Relaxed point defects in Ge2Sb2Se5 (P-3m1)

Each is one defect in a periodic cell, named by the atoms that it adds and removes. Nearby atoms may have rearranged, and its site needn't be the most stable one. Unless it was free, the lattice is the bulk crystal's, which may come from another functional.

Sb in place of one Ge atom (Ge31Sb33Se80, charge +1), relaxed in r2SCAN+rVV10:
144
Lattice="15.9887 0 0 7.9943 13.8466 0 0 0 16.1741" pbc="T T T"
Se 5.994 3.455 0.003
Se 9.985 3.455 0.002
Se 3.995 6.921 0.002
Se 7.992 6.917 0.004
Se 11.986 6.919 0.001
Se 15.984 6.922 0.001
Se 5.99 10.375 0
Se 9.991 10.376 0.002
Se 13.987 10.379 0.005
Se 17.983 10.379 0.004
Se 11.991 13.837 0.001
Se 15.986 13.839 0.004
Se 19.976 13.837 0
Ge 4.029 2.289 1.619
Ge 7.981 2.293 1.62
Ge 11.933 2.295 1.621
Sb 15.976 2.293 1.585
Ge 5.983 5.758 1.62
Ge 9.979 5.759 1.621
Ge 13.957 5.792 1.616
Ge 17.992 5.791 1.617
Ge 7.98 9.219 1.621
Ge 11.982 9.219 1.622
Ge 15.976 9.224 1.619
Ge 19.969 9.219 1.62
Ge 10 12.639 1.619
Ge 21.944 12.636 1.622
Ge 13.982 12.677 1.618
Ge 17.969 12.677 1.618
Se 2.038 1.132 3.229
Se 13.942 1.125 3.229
Se 5.997 1.152 3.201
Se 9.985 1.151 3.201
Se 3.998 4.617 3.198
Se 7.992 4.614 3.198
Se 11.986 4.617 3.199
Se 15.989 4.66 3.224
Se 5.991 8.079 3.197
Se 9.991 8.078 3.198
Se 13.988 8.082 3.201
Se 17.985 8.081 3.201
Se 7.991 11.534 3.199
Se 11.993 11.535 3.203
Se 15.986 11.54 3.195
Se 19.978 11.536 3.201
Sb 1.992 3.454 5.138
Sb 5.984 3.461 5.109
Sb 9.981 3.459 5.109
Sb 13.972 3.455 5.139
Sb 3.99 6.911 5.109
Sb 7.981 6.915 5.109
Sb 11.975 6.912 5.109
Sb 15.973 6.933 5.148
Sb 9.974 10.373 5.111
Sb 13.977 10.375 5.111
Sb 17.971 10.376 5.113
Sb 21.976 10.374 5.111
Sb 11.997 13.825 5.149
Sb 15.977 13.836 5.114
Sb 23.969 13.832 5.14
Sb 19.953 13.825 5.15
Se 4.008 2.305 6.671
Se 8 2.305 6.653
Se 11.992 2.303 6.671
Se 15.993 2.305 6.679
Se 6.005 5.769 6.657
Se 9.995 5.769 6.655
Se 13.993 5.769 6.673
Se 17.994 5.768 6.67
Se 7.998 9.224 6.657
Se 11.998 9.228 6.654
Se 15.995 9.239 6.675
Se 19.989 9.23 6.653
Se 9.998 12.687 6.671
Se 14.008 12.684 6.675
Se 17.975 12.68 6.679
Se 21.985 12.686 6.673
Se 1.984 1.145 9.517
Se 5.983 1.148 9.521
Se 9.977 1.146 9.52
Se 13.978 1.146 9.515
Se 3.987 4.608 9.52
Se 7.982 4.61 9.511
Se 11.976 4.608 9.517
Se 15.975 4.604 9.515
Se 5.984 8.066 9.511
Se 9.979 8.067 9.51
Se 13.975 8.067 9.519
Se 17.977 8.066 9.522
Se 7.982 11.526 9.517
Se 11.979 11.528 9.52
Se 15.977 11.528 9.527
Se 19.974 11.528 9.519
Sb 8.002 6.917 11.029
Sb 1.998 3.456 11.06
Sb 5.999 3.451 11.061
Sb 9.997 3.452 11.055
Sb 13.997 3.455 11.059
Sb 3.997 6.922 11.059
Sb 12.002 6.921 11.057
Sb 15.993 6.919 11.06
Sb 5.995 10.382 11.056
Sb 10.004 10.383 11.057
Sb 13.996 10.381 11.074
Sb 17.992 10.381 11.075
Sb 7.997 13.844 11.059
Sb 11.997 13.842 11.061
Sb 15.992 13.841 11.075
Sb 19.992 13.842 11.06
Se 3.999 2.3 12.979
Se 7.99 2.299 12.985
Se 11.982 2.298 12.978
Se 15.983 2.294 12.971
Se 5.994 5.76 12.986
Se 9.984 5.758 12.985
Se 13.98 5.759 12.98
Se 17.988 5.76 12.98
Se 7.989 9.216 12.986
Se 11.984 9.217 12.984
Se 15.984 9.219 12.984
Se 19.984 9.217 12.985
Se 9.987 12.675 12.98
Se 13.986 12.679 12.985
Se 17.981 12.68 12.984
Se 21.979 12.677 12.979
Ge 2.022 1.139 14.523
Ge 13.972 1.141 14.517
Ge 4.045 4.639 14.514
Ge 11.955 4.64 14.516
Ge 15.995 4.636 14.521
Ge 8.001 11.487 14.513
Ge 6.007 1.148 14.558
Ge 9.993 1.148 14.56
Ge 8 4.616 14.559
Ge 6 8.075 14.559
Ge 9.998 8.076 14.556
Ge 13.998 8.085 14.557
Ge 17.992 8.085 14.558
Ge 12.006 11.535 14.557
Ge 15.995 11.538 14.559
Ge 19.983 11.538 14.559
Se 2.018 3.47 16.154
Se 13.959 3.472 16.152
Se 7.993 13.809 16.151

Ge in place of one Sb atom (Ge33Sb31Se80, charge -1), relaxed in r2SCAN+rVV10:
144
Lattice="15.9887 0 0 7.9943 13.8466 0 0 0 16.1741" pbc="T T T"
Se 2.005 3.461 0.007
Se 13.995 3.46 0.007
Se 3.999 6.919 0.011
Se 8 6.912 -0.001
Se 11.997 6.92 0.008
Se 15.993 6.921 0.009
Se 5.998 10.377 0.008
Se 10.002 10.376 0.005
Se 13.996 10.38 0.009
Se 17.99 10.381 0.01
Se 8 13.842 0.012
Se 12 13.841 0.006
Se 15.993 13.841 0.01
Se 19.986 13.844 0.006
Ge 7.989 2.292 1.644
Ge 5.986 5.762 1.645
Ge 9.99 5.762 1.643
Ge 13.977 5.758 1.637
Ge 17.985 5.758 1.637
Ge 11.981 9.218 1.637
Ge 15.982 9.221 1.636
Ge 19.983 9.217 1.637
Ge 13.984 12.688 1.636
Ge 17.981 12.689 1.636
Ge 3.96 2.279 1.67
Ge 12.016 2.279 1.668
Ge 15.98 2.281 1.66
Ge 7.987 9.258 1.672
Ge 9.972 12.69 1.66
Ge 21.992 12.684 1.66
Se 1.994 1.148 3.195
Se 14.007 1.147 3.199
Se 6.006 1.158 3.2
Se 9.998 1.158 3.2
Se 4.005 4.618 3.203
Se 7.999 4.619 3.22
Se 11.994 4.62 3.202
Se 15.993 4.612 3.206
Se 6.002 8.076 3.201
Se 9.997 8.074 3.2
Se 13.993 8.076 3.2
Se 17.997 8.077 3.201
Se 11.993 11.542 3.206
Se 15.995 11.544 3.2
Se 19.996 11.543 3.205
Se 7.997 11.551 3.195
Sb 5.979 3.448 5.119
Sb 9.997 3.447 5.118
Sb 14.013 3.42 5.137
Sb 17.953 3.424 5.14
Sb 7.988 6.927 5.115
Sb 11.991 6.919 5.123
Sb 15.983 6.916 5.133
Sb 19.976 6.921 5.124
Sb 9.976 10.418 5.143
Sb 13.984 10.377 5.13
Sb 17.986 10.377 5.134
Sb 21.994 10.42 5.141
Sb 11.942 13.833 5.139
Sb 15.985 13.829 5.123
Sb 20.023 13.83 5.141
Ge 23.973 13.843 5.148
Se 15.996 2.251 6.635
Se 9.95 12.72 6.63
Se 22.045 12.722 6.632
Se 3.993 2.299 6.681
Se 8.007 2.303 6.661
Se 12.018 2.296 6.68
Se 6.007 5.769 6.66
Se 10.006 5.769 6.659
Se 14.01 5.761 6.671
Se 17.992 5.764 6.672
Se 8.006 9.248 6.679
Se 12.005 9.24 6.674
Se 16.003 9.229 6.678
Se 19.999 9.241 6.672
Se 13.996 12.685 6.67
Se 18.008 12.683 6.672
Se 1.995 1.145 9.538
Se 5.993 1.14 9.531
Se 9.99 1.139 9.533
Se 13.986 1.145 9.539
Se 3.991 4.61 9.531
Se 7.991 4.606 9.531
Se 11.991 4.608 9.532
Se 15.985 4.609 9.53
Se 5.989 8.069 9.532
Se 9.991 8.069 9.531
Se 13.99 8.07 9.529
Se 17.979 8.07 9.529
Se 7.99 11.529 9.539
Se 11.99 11.529 9.531
Se 15.985 11.523 9.529
Se 19.982 11.529 9.53
Sb 2.014 3.466 11.08
Sb 6.014 3.46 11.086
Sb 10.004 3.461 11.086
Sb 14.004 3.466 11.08
Sb 4.009 6.921 11.086
Sb 8.01 6.916 11.086
Sb 12.005 6.921 11.085
Sb 16.003 6.92 11.079
Sb 6.004 10.378 11.08
Sb 10.013 10.377 11.08
Sb 14.004 10.382 11.079
Sb 18.001 10.382 11.078
Sb 8.009 13.843 11.081
Sb 12.012 13.841 11.08
Sb 16.002 13.842 11.085
Sb 19.993 13.84 11.079
Se 3.998 2.296 12.988
Se 7.998 2.292 12.981
Se 11.997 2.295 12.988
Se 15.992 2.298 12.99
Se 5.995 5.76 12.982
Se 10 5.758 12.981
Se 13.995 5.761 12.987
Se 17.988 5.761 12.988
Se 7.997 9.22 12.989
Se 11.997 9.219 12.988
Se 15.992 9.22 12.988
Se 19.987 9.22 12.99
Se 9.995 12.679 12.991
Se 13.995 12.678 12.987
Se 17.99 12.678 12.989
Se 21.988 12.681 12.992
Ge 2.016 1.158 14.575
Ge 6.007 1.166 14.582
Ge 10.012 1.165 14.583
Ge 14 1.159 14.574
Ge 4.017 4.609 14.582
Ge 8.007 4.617 14.604
Ge 12 4.609 14.581
Ge 16.003 4.614 14.578
Ge 6.019 8.075 14.583
Ge 9.997 8.078 14.581
Ge 14.003 8.079 14.571
Ge 18.002 8.079 14.571
Ge 8.008 11.535 14.575
Ge 12.004 11.543 14.577
Ge 16.002 11.541 14.571
Ge 20.003 11.544 14.578
Se 6.006 3.461 16.172
Se 9.995 3.461 16.171
